Relaxed structures: Fm-3m Au(111) on P-3m1 Mg3Sb2(0001)

7 cells of Au(111) on 3 of Mg3Sb2(0001), with [2-31] along [1-100]; the film is strained by +2.7% and +2.7% in the plane and −3.5% along its normal. The learned potential PET-MAD placed the film on the substrate, for up to three pairs of terminations. DFT then relaxed up to 6 Å on each side of the interface, with the rest of the substrate held and the rest of the film rigid, and the same atoms of each slab alone.

The interface (Au35Mg36Sb24), relaxed in r2SCAN+rVV10:
95
Lattice="0 7.8965 0 -6.8386 -3.9483 0 0 0 51.2" pbc="T T F"
Mg -4.561 -2.626 6.659
Mg -2.282 1.322 6.659
Mg -0.002 5.27 6.659
Sb -2.281 -1.31 7.371
Sb -4.561 2.638 7.371
Sb -0.002 2.638 7.371
Mg -4.551 0.003 9.107
Mg -6.831 3.952 9.107
Mg -2.272 3.952 9.107
Sb -6.838 1.315 10.696
Sb -2.279 1.315 10.696
Sb -4.558 5.263 10.696
Mg -2.28 -1.316 11.702
Mg -4.559 2.632 11.702
Mg 0 2.632 11.702
Mg -4.559 -2.632 13.619
Mg -2.28 1.316 13.619
Mg 0 5.264 13.619
Sb -2.28 -1.316 14.625
Sb -4.559 2.632 14.625
Sb 0 2.632 14.625
Mg -4.559 0 16.262
Mg 0 0 16.262
Mg -2.28 3.948 16.262
Sb -4.559 -2.632 17.9
Sb -2.28 1.316 17.9
Sb 0 5.264 17.9
Mg -2.28 -1.316 18.905
Mg -4.559 2.632 18.905
Mg 0 2.632 18.905
Mg -4.559 -2.632 20.823
Mg -2.28 1.316 20.823
Mg 0 5.264 20.823
Sb -2.28 -1.316 21.828
Sb -4.559 2.632 21.828
Sb 0 2.632 21.828
Mg -4.559 0 23.465
Mg 0 0 23.465
Mg -2.28 3.948 23.465
Sb -4.559 -2.632 25.103
Sb -2.28 1.316 25.103
Sb 0 5.264 25.103
Mg -2.28 -1.316 26.108
Mg -4.559 2.632 26.108
Mg 0 2.632 26.108
Mg -4.559 -2.632 28.026
Mg -2.28 1.316 28.026
Mg 0 5.264 28.026
Sb -6.836 -1.318 29.023
Sb -4.558 2.635 29.007
Sb -2.279 6.58 29.049
Mg -6.796 -3.92 30.694
Mg -4.559 0.034 30.688
Mg -2.294 3.954 30.692
Sb -6.802 1.354 32.185
Sb -2.289 1.379 32.195
Sb -4.562 -2.62 32.252
Mg -2.258 -1.279 33.297
Mg -0.004 2.67 33.324
Mg -4.545 2.655 33.453
Au -6.225 1.136 34.891
Au -2.43 1.817 34.938
Au -4.914 4.851 34.984
Au -3.888 -0.493 35.382
Au -0.773 -0.431 35.445
Au -2.116 4.731 35.431
Au -0.016 2.611 35.951
Au -4.582 2.616 36.627
Au -6.348 -3.317 37.736
Au -5.364 0.051 37.731
Au -2.482 0.315 37.706
Au -2 3.092 37.74
Au -3.669 5.503 37.683
Au -0.654 5.84 37.733
Au -5.212 -1.929 39.995
Au -4.235 0.891 39.995
Au -1.304 1.455 39.995
Au -6.189 3.147 39.995
Au -3.258 3.712 39.995
Au -0.327 4.276 39.995
Au -2.281 6.532 39.995
Au -3.907 -0.801 42.278
Au -0.977 -0.237 42.278
Au -5.861 1.455 42.278
Au -2.93 2.019 42.278
Au 0 2.583 42.278
Au -4.884 4.275 42.278
Au -1.953 4.839 42.278
Au -6.515 -3.057 44.609
Au -5.538 -0.237 44.609
Au -2.607 0.327 44.609
Au -4.561 2.583 44.609
Au -1.63 3.147 44.609
Au -3.584 5.403 44.609
Au -0.653 5.967 44.609

The strained slab of Fm-3m Au(111) alone (Au35), relaxed in r2SCAN+rVV10:
35
Lattice="0 7.8965 0 -6.8386 -3.9483 0 0 0 22.4" pbc="T T F"
Au -6.817 -1.335 6.587
Au -3.886 -0.771 6.587
Au -0.956 -0.207 6.587
Au -5.84 1.485 6.587
Au -2.909 2.049 6.587
Au -4.863 4.305 6.587
Au -1.933 4.869 6.587
Au -6.493 -3.025 8.914
Au -5.516 -0.205 8.914
Au -2.585 0.359 8.914
Au -4.539 2.615 8.914
Au -1.608 3.179 8.914
Au -3.562 5.435 8.914
Au -0.631 5.999 8.914
Au -5.19 -1.894 11.199
Au -4.213 0.926 11.199
Au -1.282 1.49 11.199
Au -6.167 3.182 11.199
Au -3.236 3.746 11.199
Au -0.305 4.31 11.199
Au -2.259 6.566 11.199
Au -6.816 -1.331 13.482
Au -3.886 -0.767 13.482
Au -0.955 -0.203 13.482
Au -5.84 1.489 13.482
Au -2.909 2.053 13.482
Au -4.863 4.309 13.482
Au -1.932 4.873 13.482
Au -6.493 -3.023 15.813
Au -5.516 -0.203 15.813
Au -2.586 0.361 15.813
Au -4.54 2.618 15.813
Au -1.609 3.182 15.813
Au -3.563 5.438 15.813
Au -0.632 6.002 15.813
